Relaxed crystal structures

Ba8In8O19 (Cm), relaxed in HSE06:
{"group": "Cm", "cell": {"a": 8.631, "b": 16.53, "c": 8.495, "beta": 91.77}, "sites": [["Ba", "4b", 0, 0.1377, 0], ["Ba", "4b", 0.0001, 0.3599, 0.5023], ["Ba", "4b", 0.021, 0.3608, 0.9852], ["Ba", "4b", 0.0261, 0.146, 0.484], ["In", "2a", 0.2407, 0, 0.7815], ["In", "2a", 0.3046, 0, 0.2239], ["In", "2a", 0.7512, 0, 0.3302], ["In", "2a", 0.8049, 0, 0.6852], ["In", "4b", 0.2599, 0.2525, 0.2403], ["In", "4b", 0.2591, 0.2527, 0.7422], ["O", "2a", 0.0073, 0, 0.8303], ["O", "2a", 0.3699, 0, 0.9914], ["O", "2a", 0.5094, 0, 0.3563], ["O", "4b", 0.0087, 0.2411, 0.7452], ["O", "4b", 0.0094, 0.2601, 0.2454], ["O", "4b", 0.2157, 0.1123, 0.2583], ["O", "4b", 0.2203, 0.3886, 0.7584], ["O", "4b", 0.2618, 0.2581, 0.4907], ["O", "4b", 0.2633, 0.2431, 0.9916], ["O", "4b", 0.2764, 0.1135, 0.6987], ["O", "4b", 0.2861, 0.3905, 0.2171]]}

Ba2Sb2O7 (Imma), relaxed in HSE06:
{"group": "Imma", "cell": {"a": 7.662, "b": 10.597, "c": 7.971}, "sites": [["Ba", "4a", 0, 0, 0], ["Ba", "4c", 0.25, 0.25, 0.25], ["Sb", "4b", 0, 0, 0.5], ["Sb", "4d", 0.25, 0.25, 0.75], ["O", "4e", 0, 0.25, 0.8437], ["O", "8h", 0, 0.0883, 0.293], ["O", "16j", 0.1963, 0.1197, 0.5769]]}

Ba5Ta4O15 (P-3m1), relaxed in HSE06:
{"group": "P-3m1", "cell": {"a": 5.79, "c": 11.862}, "sites": [["Ba", "1a", 0, 0, 0], ["Ba", "2d", "1/3", "2/3", 0.2116], ["Ba", "2d", "1/3", "2/3", 0.5663], ["Ta", "2c", 0, 0, 0.3125], ["Ta", "2d", "1/3", "2/3", 0.8966], ["O", "3e", 0.5, 0, 0], ["O", "6i", 0.163, 0.837, 0.3848], ["O", "6i", 0.169, 0.831, 0.8102]]}
